Relaxed crystal structures

Cu2Te3 (C2/m), relaxed in optB86b-vdW:
{"group": "C2/m", "cell": {"a": 7.312, "b": 3.944, "c": 16.155, "beta": 97.21}, "sites": [["Cu", "4i", 0.0499, 0, 0.1614], ["Cu", "4i", 0.1413, 0, 0.4697], ["Te", "4i", 0.2305, 0, 0.7571], ["Te", "4i", 0.3161, 0, 0.0694], ["Te", "4i", 0.4228, 0, 0.394]]}

TiCuSiAs (P4/nmm), relaxed in optB86b-vdW:
{"group": "P4/nmm", "origin": 2, "cell": {"a": 3.546, "c": 9.242}, "sites": [["Ti", "2c", 0.25, 0.25, 0.283], ["Cu", "2a", 0.75, 0.25, 0], ["Si", "2b", 0.75, 0.25, 0.5], ["As", "2c", 0.25, 0.25, 0.808]]}

SrCu6As4 (I4/mmm), relaxed in optB86b-vdW:
{"group": "I4/mmm", "cell": {"a": 4.154, "c": 21.435}, "sites": [["Sr", "2a", 0, 0, 0], ["Cu", "4d", 0, 0.5, 0.25], ["Cu", "8g", 0, 0.5, 0.1224], ["As", "4e", 0, 0, 0.1872], ["As", "4e", 0, 0, 0.4387]]}

SrCu6As4 (I4/mmm), relaxed in r2SCAN:
{"group": "I4/mmm", "cell": {"a": 4.15, "c": 21.301}, "sites": [["Sr", "2a", 0, 0, 0], ["Cu", "4d", 0, 0.5, 0.25], ["Cu", "8g", 0, 0.5, 0.1229], ["As", "4e", 0, 0, 0.1872], ["As", "4e", 0, 0, 0.4384]]}

BaCu6As2 (P4/mmm), relaxed in optB86b-vdW:
{"group": "P4/mmm", "cell": {"a": 4.173, "c": 8.692}, "sites": [["Ba", "1a", 0, 0, 0], ["Cu", "1b", 0, 0, 0.5], ["Cu", "1d", 0.5, 0.5, 0.5], ["Cu", "4i", 0, 0.5, 0.3388], ["As", "2h", 0.5, 0.5, 0.1959]]}

BaCu6As2 (P4/mmm), relaxed in r2SCAN+rVV10:
{"group": "P4/mmm", "cell": {"a": 4.134, "c": 8.753}, "sites": [["Ba", "1a", 0, 0, 0], ["Cu", "1b", 0, 0, 0.5], ["Cu", "1d", 0.5, 0.5, 0.5], ["Cu", "4i", 0, 0.5, 0.3424], ["As", "2h", 0.5, 0.5, 0.2019]]}

CuSn2As3 (Cc), relaxed in optB86b-vdW:
{"group": "Cc", "cell": {"a": 7.238, "b": 12.542, "c": 7.262, "beta": 109.66}, "sites": [["Cu", "4a", 0, 0.0805, 0], ["Sn", "4a", 0.0074, 0.2449, 0.5153], ["Sn", "4a", 0.0261, 0.4183, 0.0159], ["As", "4a", 0.3527, 0.0829, 0.126], ["As", "4a", 0.397, 0.2631, 0.6249], ["As", "4a", 0.4114, 0.4324, 0.1564]]}

ZrCuSiAs (P4/nmm), relaxed in optB86b-vdW:
{"group": "P4/nmm", "origin": 2, "cell": {"a": 3.66, "c": 9.61}, "sites": [["Zr", "2c", 0.25, 0.25, 0.2769], ["Cu", "2a", 0.75, 0.25, 0], ["Si", "2b", 0.75, 0.25, 0.5], ["As", "2c", 0.25, 0.25, 0.8211]]}

SrCu6As4 (P-6m2), relaxed in optB86b-vdW:
{"group": "P-6m2", "cell": {"a": 7.159, "c": 3.99}, "sites": [["Sr", "1a", 0, 0, 0], ["Cu", "3j", 0.5409, 0.4591, 0], ["Cu", "3k", 0.2071, 0.7929, 0.5], ["As", "3k", 0.8099, 0.1901, 0.5], ["As", "1c", "1/3", "2/3", 0]]}
